Relaxed point defects in Y2ZrN3 (P-3m1)

Each is one defect in a periodic cell, named by the atoms that it adds and removes. Nearby atoms may have rearranged, and its site needn't be the most stable one. Unless it was free, the lattice is the bulk crystal's, which may come from another functional.

One N vacancy (N26Y18Zr9), relaxed in r2SCAN:
53
Lattice="10.0978 0 0 -5.0489 8.745 0 5.0489 2.915 8.3219" pbc="T T T"
Zr 0 0 -0.001
Zr 3.373 0.012 0
Zr 6.725 0.012 0
Zr 1.697 2.915 0
Zr 5.049 2.915 0
Zr 8.401 2.915 0
Zr 0 5.83 0.001
Zr 3.373 5.818 0
Zr 6.725 5.818 0
N 1.683 0.971 1.264
N 5.049 0.976 1.262
N 8.415 0.971 1.264
N 0 3.878 1.27
N 3.37 3.884 1.262
N 6.728 3.884 1.262
N -1.691 6.806 1.27
N 1.691 6.806 1.27
N 5.049 6.802 1.264
Y 10.098 2.001 2.694
Y 3.316 7.744 2.694
Y 6.782 7.744 2.694
Y 3.362 1.941 2.754
Y 6.736 1.941 2.754
Y 1.682 4.859 2.751
Y 5.049 4.863 2.754
Y 8.416 4.859 2.751
Y 0 7.772 2.751
N 5.049 2.915 4.166
N 8.423 2.901 4.161
N 11.773 2.901 4.161
N 0 5.83 4.156
N 3.374 5.844 4.161
N 6.724 5.844 4.161
N 1.699 8.745 4.161
N 8.399 8.745 4.161
Y 3.367 3.886 5.571
Y 6.73 3.886 5.571
Y 10.098 3.882 5.568
Y 5.049 6.744 5.628
Y 1.687 6.804 5.568
Y 8.411 6.804 5.568
Y 0 9.718 5.571
Y 3.316 9.746 5.628
Y 6.782 9.746 5.628
N 5.049 4.867 7.052
N 8.419 4.861 7.059
N 11.777 4.861 7.059
N 3.366 7.773 7.058
N 6.732 7.773 7.058
N 10.098 7.769 7.059
N 1.691 10.684 7.052
N 5.049 10.688 7.058
N 8.407 10.684 7.052
